Relaxed structures from a DFT study of S on Si's site at the stacking fault (4,1) on (0001) in SiC (P63mc); 4H polytype

They can include metastable forms, forms that only their symmetry keeps from distorting, and reference structures, such as a clean host or a free molecule. Many lattices were held, and may come from another functional. Learned potentials proposed many of the starting structures, and made any amorphous part.

A periodic cell with the fault and a point defect at one site (108 C, 1 S and 107 Si atoms), relaxed in r2SCAN:
216
Lattice="9.2277 -5.3276 0 0 10.6552 0 0 0 22.6585" pbc="T T T"
Si 7.686 -2.665 -0.001
Si 3.074 -0.002 0
Si 6.15 -0.001 0.001
Si 9.226 -0.003 0
Si 1.536 2.662 0.001
Si 4.611 2.661 0.003
Si 7.687 2.662 0.002
Si 3.074 5.326 0.001
Si 6.15 5.325 0.002
Si 9.226 5.326 0
Si 1.536 7.988 -0.001
Si 4.611 7.99 0.001
C 7.683 -2.666 1.888
C 3.072 -0.003 1.893
C 6.149 -0.002 1.895
C 9.225 -0.005 1.894
C 1.534 2.661 1.893
C 4.608 2.66 1.898
C 7.685 2.661 1.896
C 3.073 5.324 1.895
C 6.148 5.325 1.896
C 9.225 5.325 1.89
C 1.534 7.985 1.888
C 4.609 7.99 1.895
Si 9.22 -3.554 2.516
Si 4.609 -0.889 2.517
Si 7.686 -0.893 2.517
Si 3.067 1.77 2.522
Si 6.147 1.773 2.521
Si 9.225 1.772 2.518
Si 1.535 4.435 2.517
Si 4.61 4.436 2.521
Si 7.689 4.439 2.519
Si 3.07 7.101 2.518
Si 6.148 7.102 2.518
Si 1.533 9.76 2.516
C 9.214 -3.55 4.389
C 4.607 -0.887 4.409
C 7.684 -0.892 4.405
C 3.054 1.762 4.416
C 6.142 1.771 4.415
C 9.222 1.768 4.404
C 1.535 4.433 4.409
C 4.605 4.433 4.415
C 7.688 4.438 4.404
C 3.07 7.099 4.405
C 6.143 7.102 4.404
C 1.533 9.754 4.389
Si 6.145 -1.777 5.033
Si 9.22 -1.789 5.034
Si 4.589 0.89 5.017
Si 7.687 0.881 5.039
Si 3.066 3.528 5.017
Si 6.154 3.553 5.037
Si 1.534 6.209 5.033
Si 4.607 6.216 5.039
Si 7.686 6.217 5.04
Si -0.001 8.874 5.04
Si 3.062 8.878 5.034
Si 1.498 0.864 5.071
C 6.132 -1.755 6.928
C 9.212 -1.79 6.927
C 1.395 0.805 6.874
C 4.651 0.9 6.942
C 7.696 0.876 6.932
C 9.216 3.513 6.932
C 3.105 3.578 6.942
C 6.162 3.557 6.927
C 1.545 6.188 6.928
C 4.606 6.227 6.931
C 7.65 6.225 6.932
C 3.056 8.873 6.927
Si 1.511 -0.868 7.53
Si 0.004 1.743 7.53
Si 7.7 4.445 7.547
Si 6.136 -3.541 7.552
Si 4.579 -0.908 7.56
Si 7.682 -0.892 7.553
Si 6.194 1.798 7.574
Si 1.503 4.42 7.56
Si 4.655 4.465 7.574
Si 0.001 7.085 7.553
Si 3.068 7.099 7.553
S 3.499 2.02 7.74
C 9.221 -3.554 9.432
C 6.149 -3.542 9.442
C 4.61 -0.883 9.44
C 7.689 -0.889 9.441
C 1.54 4.435 9.44
C 7.693 4.442 9.441
C 0.006 7.097 9.442
C 3.074 7.104 9.441
C 1.532 9.763 9.433
C 3.109 1.796 9.481
C 6.173 1.776 9.455
C 4.624 4.458 9.455
Si 7.69 -2.664 10.063
Si 0.003 0.002 10.063
Si 3.062 -0.027 10.056
Si 6.159 0.001 10.071
Si 9.225 0 10.068
Si 1.507 2.666 10.056
Si 4.662 2.692 10.083
Si 7.706 2.668 10.074
Si 3.08 5.334 10.071
Si 6.163 5.341 10.074
Si 1.537 7.992 10.063
Si 4.612 7.99 10.068
C 3.081 0.014 11.943
C 1.551 2.663 11.943
C 4.616 -2.66 11.955
C 7.694 -2.661 11.954
C 0.004 0.003 11.955
C 6.155 0.001 11.956
C 4.631 2.674 11.968
C 7.698 2.668 11.96
C 0.004 5.329 11.955
C 3.078 5.33 11.956
C 6.159 5.334 11.96
C 1.542 7.995 11.954
Si 7.696 -4.435 12.584
Si 3.079 -1.771 12.577
Si 6.156 -1.774 12.582
Si 1.54 0.89 12.577
Si 4.622 0.895 12.58
Si 7.694 0.891 12.582
Si 0.005 3.554 12.577
Si 3.086 3.556 12.58
Si 6.165 3.56 12.592
Si 1.541 6.22 12.582
Si 4.618 6.219 12.582
Si 0.006 8.884 12.584
C 7.694 -4.437 14.471
C 3.078 -1.77 14.465
C 6.155 -1.774 14.469
C 1.542 0.891 14.466
C 4.616 0.89 14.468
C 7.693 0.889 14.469
C 0.006 3.553 14.465
C 3.079 3.554 14.468
C 6.158 3.556 14.476
C 1.54 6.218 14.469
C 4.616 6.218 14.469
C 0.004 8.882 14.471
Si 6.155 -3.55 15.101
Si 1.54 -0.885 15.1
Si 4.617 -0.885 15.099
Si 7.693 -0.887 15.099
Si 0.003 1.778 15.1
Si 3.079 1.778 15.099
Si 6.155 1.778 15.101
Si 1.541 4.442 15.099
Si 4.617 4.442 15.101
Si 7.695 4.443 15.104
Si 0.003 7.106 15.101
Si 3.078 7.107 15.098
C 6.153 -3.551 16.993
C 1.54 -0.886 16.992
C 4.615 -0.887 16.992
C 7.692 -0.888 16.991
C 0.002 1.777 16.992
C 3.077 1.777 16.992
C 6.153 1.776 16.993
C 1.54 4.441 16.991
C 4.615 4.441 16.993
C 7.692 4.441 16.995
C 0.001 7.105 16.993
C 3.077 7.106 16.991
Si 7.691 -4.438 17.624
Si 3.077 -1.774 17.623
Si 6.153 -1.775 17.622
Si 1.54 0.889 17.623
Si 4.615 0.889 17.622
Si 7.691 0.888 17.622
Si 0.002 3.553 17.622
Si 3.077 3.553 17.623
Si 6.153 3.553 17.623
Si 1.539 6.217 17.622
Si 4.615 6.217 17.622
Si 0.002 8.88 17.624
C 7.689 -4.44 19.516
C 3.076 -1.776 19.515
C 6.152 -1.776 19.515
C 1.538 0.888 19.515
C 4.614 0.888 19.515
C 7.689 0.887 19.515
C 0 3.552 19.515
C 3.076 3.551 19.515
C 6.151 3.551 19.515
C 1.538 6.215 19.515
C 4.613 6.215 19.515
C 0 8.879 19.516
Si 1.538 -0.889 20.141
Si 4.614 -0.889 20.14
Si 7.689 -0.888 20.14
Si 0 1.776 20.141
Si 3.075 1.775 20.141
Si 6.151 1.775 20.141
Si 1.538 4.439 20.14
Si 4.614 4.439 20.141
Si 7.689 4.439 20.141
Si -0.001 7.102 20.141
Si 3.076 7.103 20.14
Si 6.151 7.103 20.141
C 9.226 -3.553 22.026
C 4.613 -0.889 22.027
C 7.688 -0.889 22.026
C 3.074 1.774 22.027
C 6.15 1.774 22.028
C 9.225 1.773 22.027
C 1.537 4.438 22.027
C 4.612 4.437 22.028
C 7.688 4.438 22.028
C 3.075 7.101 22.026
C 6.149 7.101 22.027
C 1.537 9.765 22.026

A periodic cell with the fault and a point defect at one site (108 C, 1 S and 107 Si atoms), relaxed in r2SCAN:
216
Lattice="9.2277 -5.3276 0 0 10.6552 0 0 0 22.6585" pbc="T T T"
C 7.686 -2.661 1.886
C 0.001 0 1.886
C 3.076 -0.005 1.873
C 6.151 0 1.885
C 9.223 0.003 1.886
C 1.534 2.666 1.873
C 4.618 2.666 1.873
C 7.695 2.667 1.886
C 3.076 5.327 1.885
C 6.157 5.33 1.886
C 1.539 7.986 1.886
C 4.614 7.986 1.886
Si 6.152 -3.552 2.512
Si 9.224 -3.547 2.495
Si 4.613 -0.894 2.495
Si 7.688 -0.887 2.51
Si 3.076 1.776 2.466
Si 6.157 1.78 2.495
Si 1.532 4.442 2.495
Si 4.621 4.441 2.495
Si 7.693 4.441 2.51
Si 0 7.104 2.512
Si 3.076 7.101 2.51
Si 1.54 9.761 2.495
C 3.076 1.776 4.343
C 6.152 -3.552 4.405
C 9.222 -3.545 4.381
C 4.612 -0.897 4.38
C 7.687 -0.886 4.402
C 6.158 1.782 4.38
C 1.53 4.442 4.38
C 4.623 4.442 4.38
C 7.693 4.441 4.402
C 0 7.103 4.405
C 3.076 7.1 4.402
C 1.541 9.759 4.381
Si 7.695 -4.438 5.031
Si 6.148 -1.773 5.031
Si 9.226 -1.775 5.024
Si 1.536 0.886 4.951
Si 4.618 0.886 4.95
Si 7.686 0.89 5.031
Si 3.076 3.556 4.95
Si 6.154 3.553 5.024
Si 1.539 6.211 5.031
Si 4.614 6.211 5.031
Si 0.005 8.882 5.031
Si 3.076 8.877 5.024
C 1.582 0.913 6.843
C 4.572 0.912 6.842
C 3.076 3.503 6.842
C 7.713 -4.433 6.929
C 6.135 -1.759 6.928
C 9.224 -1.773 6.923
C 7.668 0.894 6.928
C 6.157 3.554 6.923
C 1.544 6.192 6.928
C 4.609 6.192 6.928
C 0.018 8.896 6.928
C 3.076 8.874 6.923
S 3.078 1.777 7.346
Si 6.152 -3.552 7.567
Si 1.563 -0.891 7.579
Si 4.59 -0.891 7.578
Si 7.681 -0.883 7.567
Si 0.01 1.798 7.579
Si 6.143 1.798 7.578
Si 1.524 4.42 7.578
Si 4.629 4.42 7.578
Si 7.699 4.445 7.567
Si 0 7.104 7.567
Si 3.076 7.092 7.567
C 6.152 -3.552 9.448
C 7.687 -0.887 9.448
C 7.692 4.441 9.448
C 0 7.103 9.448
C 3.076 7.1 9.448
C 1.548 -0.878 9.454
C 4.603 -0.878 9.453
C 0.014 1.779 9.453
C 6.137 1.779 9.453
C 1.542 4.425 9.453
C 4.61 4.424 9.453
C 3.075 1.775 9.819
Si 4.61 -2.66 10.082
Si 7.695 -2.663 10.082
Si 0.008 0.004 10.081
Si 3.076 0.023 10.149
Si 6.144 0.004 10.081
Si 1.558 2.651 10.149
Si 4.593 2.651 10.149
Si 7.684 2.664 10.082
Si 0.002 5.322 10.082
Si 3.076 5.318 10.081
Si 6.15 5.322 10.082
Si 1.541 7.995 10.082
C 7.686 -2.66 11.969
C 0.005 0.003 11.967
C 3.076 -0.04 12.03
C 6.147 0.003 11.967
C 9.222 0.001 11.968
C 1.504 2.683 12.03
C 4.647 2.683 12.03
C 7.693 2.667 11.968
C 3.076 5.322 11.967
C 6.157 5.328 11.968
C 1.539 7.986 11.969
C 4.612 7.986 11.968
Si 7.693 -4.437 12.591
Si 6.147 -1.775 12.592
Si 9.213 -1.767 12.621
Si 1.543 0.891 12.61
Si 4.608 0.891 12.611
Si 7.686 0.891 12.592
Si 3.076 3.545 12.611
Si 6.166 3.56 12.62
Si 1.537 6.211 12.592
Si 4.615 6.21 12.592
Si 0.005 8.881 12.592
Si 3.076 8.862 12.621
C 7.692 -4.437 14.48
C 6.148 -1.775 14.481
C 9.213 -1.767 14.503
C 1.536 0.887 14.496
C 4.616 0.887 14.496
C 7.687 0.89 14.481
C 3.076 3.554 14.496
C 6.166 3.56 14.502
C 1.537 6.212 14.481
C 4.615 6.212 14.481
C 0.003 8.88 14.48
C 3.076 8.863 14.503
Si 6.152 -3.552 15.107
Si 9.226 -3.548 15.115
Si 4.611 -0.891 15.115
Si 7.681 -0.883 15.117
Si 3.076 1.776 15.115
Si 6.153 1.779 15.115
Si 1.534 4.439 15.115
Si 4.618 4.439 15.115
Si 7.698 4.444 15.117
Si 0 7.104 15.107
Si 3.076 7.094 15.117
Si 1.54 9.764 15.115
C 6.152 -3.551 17.001
C 9.226 -3.55 17.006
C 1.538 -0.889 17.006
C 4.613 -0.889 17.006
C 7.685 -0.885 17.008
C 3.076 1.776 17.007
C 6.153 1.777 17.006
C 1.536 4.44 17.006
C 4.615 4.44 17.006
C 7.695 4.443 17.007
C 0 7.104 17.001
C 3.076 7.098 17.007
Si 7.69 -4.438 17.629
Si 6.15 -1.776 17.629
Si 9.225 -1.774 17.628
Si 1.537 0.888 17.628
Si 4.614 0.888 17.628
Si 7.689 0.89 17.629
Si 3.076 3.553 17.628
Si 6.154 3.553 17.628
Si 1.537 6.215 17.629
Si 4.615 6.215 17.629
Si 0.001 8.879 17.629
Si 3.076 8.877 17.628
C 7.689 -4.439 19.52
C 3.076 -1.776 19.52
C 6.152 -1.776 19.52
C 1.537 0.888 19.52
C 4.615 0.888 19.52
C 7.691 0.889 19.52
C 0 3.552 19.52
C 3.076 3.553 19.52
C 6.152 3.552 19.52
C 1.537 6.217 19.52
C 4.615 6.217 19.52
C 0 8.879 19.52
Si 6.152 -3.551 20.139
Si 9.227 -3.551 20.137
Si 1.537 -0.888 20.137
Si 4.615 -0.889 20.137
Si 7.69 -0.888 20.138
Si 3.076 1.776 20.136
Si 6.153 1.776 20.137
Si 1.537 4.441 20.137
Si 4.614 4.441 20.137
Si 7.69 4.44 20.138
Si 0 7.104 20.139
Si 3.076 7.104 20.138
C 6.152 -3.551 22.025
C 9.226 -3.552 22.024
C 4.615 -0.89 22.024
C 7.69 -0.887 22.025
C 3.076 1.776 22.021
C 6.154 1.776 22.024
C 1.537 4.442 22.024
C 4.615 4.442 22.024
C 7.69 4.44 22.025
C 0 7.104 22.025
C 3.076 7.103 22.025
C 1.537 9.766 22.024
Si 0 0 22.65
Si 3.076 -0.002 22.643
Si 6.152 0 22.65
Si 1.536 2.666 22.643
Si 4.617 2.665 22.643
Si 3.076 5.328 22.65
Si 7.688 -2.662 22.651
Si 9.226 0.002 22.651
Si 7.692 2.665 22.651
Si 6.154 5.329 22.651
Si 1.538 7.989 22.651
Si 4.614 7.989 22.651

A periodic cell with the fault and a point defect at one site (108 C, 1 S and 107 Si atoms), relaxed in r2SCAN:
216
Lattice="9.2277 -5.3276 0 0 10.6552 0 0 0 22.6585" pbc="T T T"
Si 3.071 -0.002 0
Si 6.147 -0.002 0.002
Si 9.223 -0.005 0.001
Si 1.534 2.661 0
Si 4.608 2.66 0.005
Si 7.684 2.66 0.003
Si 3.072 5.324 0.001
Si 6.146 5.324 0.003
Si 9.222 5.324 -0.002
Si 4.608 7.99 0.001
C 7.673 -2.666 1.881
C 3.067 -0.004 1.892
C 6.143 -0.003 1.896
C 9.221 -0.009 1.896
C 1.529 2.658 1.892
C 4.602 2.657 1.901
C 7.681 2.658 1.898
C 3.07 5.321 1.896
C 6.143 5.322 1.898
C 9.219 5.323 1.886
C 1.528 7.978 1.881
C 4.603 7.99 1.896
Si 9.209 -3.552 2.506
Si 4.603 -0.888 2.52
Si 7.68 -0.896 2.517
Si 3.06 1.767 2.526
Si 6.142 1.771 2.523
Si 9.22 1.767 2.518
Si 1.533 4.43 2.52
Si 4.605 4.433 2.523
Si 7.685 4.437 2.521
Si 3.064 7.099 2.517
Si 6.14 7.1 2.519
Si 1.528 9.751 2.506
C 9.196 -3.545 4.369
C 4.601 -0.885 4.417
C 7.677 -0.895 4.404
C 3.04 1.755 4.426
C 6.136 1.769 4.419
C 9.216 1.762 4.404
C 1.535 4.427 4.417
C 4.6 4.429 4.419
C 7.684 4.436 4.408
C 3.064 7.096 4.404
C 6.134 7.099 4.404
C 1.528 9.736 4.369
Si 6.138 -1.78 5.033
Si 9.215 -1.793 5.029
Si 1.456 0.841 5.041
Si 4.583 0.894 5.028
Si 7.681 0.876 5.037
Si 3.066 3.522 5.028
Si 9.223 3.543 5.042
Si 6.15 3.55 5.039
Si 1.528 6.205 5.033
Si 4.599 6.213 5.037
Si 7.679 6.215 5.042
Si 3.055 8.876 5.029
C 1.223 0.706 6.795
C 6.122 -1.757 6.928
C 9.213 -1.797 6.924
C 7.685 0.86 6.931
C 9.195 3.476 6.934
C 6.157 3.555 6.934
C 1.539 6.181 6.929
C 4.588 6.225 6.931
C 7.608 6.225 6.933
C 3.05 8.877 6.924
C 4.647 0.936 6.972
C 3.134 3.557 6.972
Si 9.186 -3.596 7.518
Si 7.696 4.443 7.544
Si 1.479 9.753 7.518
Si 4.577 -0.899 7.561
Si 7.677 -0.902 7.552
Si 9.217 1.735 7.555
Si 6.203 1.798 7.575
Si 1.51 4.413 7.561
Si 4.659 4.473 7.575
Si 3.058 7.1 7.552
Si 6.111 7.115 7.555
S 3.289 1.899 7.656
C 6.149 -3.54 9.444
C 1.537 -0.885 9.425
C 4.614 -0.882 9.439
C 7.692 -0.889 9.44
C 0.002 1.774 9.425
C 1.543 4.437 9.439
C 7.698 4.445 9.44
C 0.009 7.096 9.444
C 3.076 7.107 9.44
C 3.152 1.82 9.451
C 6.178 1.783 9.455
C 4.633 4.459 9.454
Si 3.072 -0.016 10.049
Si 1.522 2.669 10.049
Si 4.614 -2.663 10.07
Si 7.695 -2.664 10.062
Si 0.008 0.005 10.06
Si 6.162 0.003 10.069
Si 4.676 2.7 10.095
Si 7.713 2.672 10.075
Si 0.001 5.327 10.07
Si 3.084 5.335 10.069
Si 6.17 5.344 10.075
Si 1.541 7.996 10.062
C 3.083 0.018 11.937
C 1.557 2.662 11.937
C 4.618 -2.658 11.955
C 7.698 -2.661 11.953
C 0.007 0.004 11.953
C 6.158 0.003 11.955
C 4.635 2.676 11.97
C 7.702 2.669 11.961
C 0.007 5.328 11.955
C 3.081 5.332 11.954
C 6.162 5.336 11.961
C 1.544 7.997 11.953
Si 7.7 -4.435 12.584
Si 3.081 -1.768 12.575
Si 6.159 -1.773 12.581
Si 1.543 0.891 12.575
Si 4.625 0.895 12.58
Si 7.697 0.891 12.582
Si 0.009 3.553 12.575
Si 3.088 3.558 12.58
Si 6.17 3.562 12.594
Si 1.544 6.221 12.58
Si 4.62 6.221 12.582
Si 0.009 8.885 12.584
C 7.696 -4.436 14.471
C 3.081 -1.769 14.463
C 6.157 -1.774 14.467
C 1.544 0.891 14.464
C 4.618 0.891 14.466
C 7.694 0.89 14.468
C 0.008 3.552 14.463
C 3.08 3.554 14.466
C 6.16 3.557 14.476
C 1.542 6.219 14.467
C 4.618 6.219 14.468
C 0.006 8.883 14.471
Si 6.156 -3.55 15.1
Si 1.543 -0.884 15.1
Si 4.619 -0.885 15.098
Si 7.695 -0.887 15.097
Si 0.006 1.778 15.099
Si 3.08 1.778 15.098
Si 6.156 1.779 15.101
Si 1.543 4.443 15.098
Si 4.618 4.443 15.101
Si 7.696 4.444 15.104
Si 0.004 7.107 15.1
Si 3.079 7.108 15.097
C 6.154 -3.551 16.992
C 1.54 -0.887 16.991
C 4.616 -0.887 16.99
C 7.692 -0.887 16.99
C 0.003 1.777 16.991
C 3.077 1.777 16.99
C 6.153 1.777 16.992
C 1.54 4.441 16.99
C 4.615 4.44 16.992
C 7.692 4.441 16.994
C 0.001 7.105 16.992
C 3.077 7.105 16.99
Si 7.691 -4.439 17.624
Si 3.078 -1.775 17.622
Si 6.153 -1.776 17.622
Si 1.54 0.889 17.623
Si 4.615 0.888 17.622
Si 7.691 0.889 17.622
Si 0.002 3.553 17.622
Si 3.077 3.552 17.622
Si 6.153 3.553 17.623
Si 1.539 6.217 17.621
Si 4.615 6.216 17.622
Si 0.002 8.88 17.623
C 6.151 -1.777 19.514
C 9.226 -1.776 19.514
C 1.537 0.887 19.514
C 4.612 0.887 19.514
C 7.687 0.887 19.513
C 3.074 3.551 19.514
C 6.15 3.551 19.515
C 9.227 3.551 19.515
C 1.537 6.215 19.514
C 4.612 6.214 19.513
C 7.689 6.215 19.515
C 3.075 8.878 19.514
Si 9.226 -3.552 20.14
Si 4.612 -0.889 20.14
Si 7.688 -0.888 20.14
Si 3.074 1.775 20.14
Si 6.149 1.775 20.141
Si 9.225 1.774 20.14
Si 1.536 4.439 20.14
Si 4.612 4.438 20.141
Si 7.688 4.438 20.141
Si 3.075 7.102 20.14
Si 6.149 7.102 20.14
Si 1.537 9.766 20.14
C 9.223 -3.554 22.025
C 4.61 -0.89 22.027
C 7.685 -0.889 22.025
C 3.072 1.773 22.026
C 6.146 1.774 22.029
C 9.221 1.771 22.025
C 1.534 4.437 22.027
C 4.609 4.436 22.029
C 7.684 4.436 22.027
C 3.073 7.1 22.025
C 6.145 7.1 22.025
C 1.534 9.764 22.025
Si 7.681 -2.666 22.654
Si 1.532 7.984 22.654

A periodic cell with the fault and a point defect at one site (108 C, 1 S and 107 Si atoms), relaxed in r2SCAN:
216
Lattice="9.2277 -5.3276 0 0 10.6552 0 0 0 22.6585" pbc="T T T"
Si 7.693 -2.666 0.002
Si 0.003 -0.001 0.001
Si 3.078 -0.001 0
Si 6.155 -0.002 -0.002
Si 1.542 2.662 0.004
Si 4.616 2.662 0
Si 0.003 5.326 0.002
Si 3.078 5.326 0.001
Si 6.154 5.324 0.001
Si 1.542 7.991 0.001
C 7.695 -2.667 1.897
C 0.005 0 1.896
C 3.082 -0.003 1.892
C 6.157 -0.003 1.886
C 1.547 2.659 1.9
C 4.619 2.661 1.892
C 7.703 2.663 1.881
C 0.006 5.325 1.897
C 3.079 5.324 1.896
C 6.155 5.321 1.896
C 1.546 7.992 1.896
C 4.621 7.98 1.881
Si 1.545 -0.886 2.52
Si 4.62 -0.902 2.506
Si 7.691 -0.889 2.521
Si 0.006 1.774 2.523
Si 3.089 1.769 2.526
Si 6.167 1.777 2.506
Si 1.543 4.435 2.523
Si 4.616 4.433 2.52
Si 7.696 4.434 2.517
Si 0.008 7.103 2.519
Si 3.084 7.101 2.517
Si 6.157 7.097 2.519
C 1.546 -0.882 4.417
C 4.62 -0.916 4.37
C 7.692 -0.889 4.408
C 0.012 1.772 4.418
C 3.108 1.758 4.426
C 6.18 1.785 4.37
C 1.547 4.431 4.418
C 4.613 4.43 4.417
C 7.698 4.435 4.404
C 0.014 7.102 4.404
C 3.084 7.099 4.404
C 6.16 7.092 4.404
Si 3.092 -1.776 5.029
Si 6.153 -1.782 5.042
Si 9.225 -1.774 5.04
Si 4.691 0.844 5.041
Si 1.565 0.897 5.027
Si 7.696 0.89 5.042
Si 3.082 3.525 5.027
Si 6.161 3.538 5.029
Si 1.549 6.216 5.037
Si 4.62 6.208 5.033
Si 7.695 6.207 5.037
Si 0.01 8.878 5.033
C 4.922 0.711 6.796
C 3.097 -1.776 6.924
C 6.179 -1.847 6.933
C 9.218 -1.77 6.934
C 7.766 0.9 6.933
C 6.163 3.534 6.924
C 1.559 6.228 6.931
C 4.608 6.183 6.929
C 7.689 6.192 6.931
C 0.025 8.901 6.929
C 1.499 0.938 6.971
C 3.013 3.561 6.971
Si 4.667 -0.898 7.518
Si 7.679 -0.882 7.545
Si 6.188 1.736 7.518
Si 9.172 -3.527 7.575
Si 1.57 -0.896 7.561
Si 4.638 4.416 7.561
Si 7.697 4.429 7.552
Si 1.489 4.476 7.575
Si 0.035 7.118 7.555
Si 3.089 7.103 7.552
Si 6.157 7.066 7.555
S 2.855 1.904 7.656
C 1.532 -0.879 9.439
C 4.61 -0.882 9.425
C 7.677 -0.88 9.44
C 6.145 1.777 9.426
C 9.225 1.79 9.444
C 4.604 4.44 9.439
C 7.683 4.442 9.44
C 3.071 7.109 9.44
C 6.138 7.099 9.444
C 9.197 -3.542 9.454
C 2.995 1.822 9.451
C 1.514 4.462 9.454
Si 3.074 -0.014 10.049
Si 4.625 2.672 10.049
Si 4.606 -2.657 10.062
Si 7.662 -2.653 10.074
Si 6.139 0.008 10.06
Si 9.205 0.019 10.074
Si 1.47 2.703 10.095
Si 7.68 2.667 10.062
Si 3.063 5.338 10.069
Si 6.146 5.33 10.069
Si 9.213 5.333 10.069
Si 1.533 7.995 10.07
C 3.064 0.02 11.937
C 4.59 2.664 11.937
C 4.603 -2.655 11.953
C 7.673 -2.656 11.961
C 6.14 0.007 11.953
C 9.212 0.01 11.961
C 1.512 2.678 11.97
C 7.677 2.669 11.952
C 3.066 5.334 11.954
C 6.14 5.331 11.955
C 9.217 5.333 11.954
C 1.529 8 11.955
Si 3.066 -1.766 12.575
Si 6.138 -1.767 12.583
Si 9.205 -1.763 12.593
Si 1.522 0.897 12.58
Si 4.604 0.893 12.575
Si 7.675 0.895 12.583
Si 3.06 3.56 12.579
Si 6.138 3.555 12.575
Si 9.215 3.557 12.58
Si 1.527 6.223 12.581
Si 4.603 6.223 12.58
Si 7.677 6.221 12.581
C 3.067 -1.766 14.463
C 6.142 -1.77 14.47
C 9.215 -1.769 14.475
C 1.529 0.893 14.466
C 4.604 0.894 14.463
C 7.679 0.893 14.47
C 3.067 3.557 14.466
C 6.139 3.554 14.463
C 9.218 3.556 14.467
C 1.53 6.221 14.468
C 4.606 6.221 14.467
C 7.681 6.22 14.468
Si 6.144 -3.546 15.1
Si 9.219 -3.547 15.1
Si 1.529 -0.883 15.098
Si 4.605 -0.882 15.099
Si 7.679 -0.882 15.104
Si 3.067 1.781 15.098
Si 6.142 1.78 15.099
Si 9.219 1.78 15.1
Si 1.53 4.445 15.1
Si 4.605 4.445 15.098
Si 7.68 4.443 15.097
Si 3.068 7.11 15.097
C 6.148 -3.549 16.991
C 9.223 -3.55 16.991
C 1.533 -0.885 16.99
C 4.609 -0.885 16.991
C 7.684 -0.885 16.994
C 3.071 1.779 16.99
C 6.146 1.779 16.991
C 9.223 1.778 16.991
C 1.534 4.442 16.991
C 4.609 4.443 16.99
C 7.684 4.441 16.99
C 3.072 7.107 16.99
Si 7.686 -4.438 17.621
Si 3.071 -1.773 17.622
Si 6.147 -1.773 17.623
Si 9.224 -1.774 17.622
Si 1.534 0.89 17.622
Si 4.609 0.891 17.622
Si 7.685 0.891 17.623
Si 3.072 3.554 17.622
Si 6.147 3.554 17.622
Si 9.223 3.554 17.621
Si 1.534 6.218 17.621
Si 4.61 6.218 17.621
C 7.69 -4.439 19.513
C 3.074 -1.775 19.514
C 6.151 -1.775 19.515
C 1.537 0.889 19.514
C 4.613 0.889 19.514
C 7.689 0.889 19.515
C -0.001 3.552 19.514
C 3.075 3.552 19.514
C 6.151 3.553 19.514
C 9.227 3.552 19.514
C 1.537 6.215 19.513
C 4.613 6.216 19.514
Si 6.152 -3.552 20.14
Si 1.537 -0.887 20.14
Si 4.613 -0.888 20.14
Si 7.69 -0.888 20.141
Si 0 1.776 20.141
Si 3.075 1.776 20.14
Si 6.151 1.777 20.14
Si 1.537 4.44 20.141
Si 4.613 4.44 20.14
Si 7.689 4.441 20.139
Si 0.001 7.103 20.14
Si 3.075 7.103 20.139
C 6.156 -3.555 22.025
C 1.54 -0.888 22.027
C 4.616 -0.89 22.025
C 7.693 -0.89 22.027
C 0.003 1.775 22.028
C 3.078 1.775 22.026
C 6.154 1.776 22.025
C 1.54 4.438 22.028
C 4.615 4.439 22.027
C 7.692 4.44 22.025
C 0.005 7.101 22.025
C 3.077 7.101 22.025
Si 7.696 2.663 22.654
Si 4.618 7.986 22.654
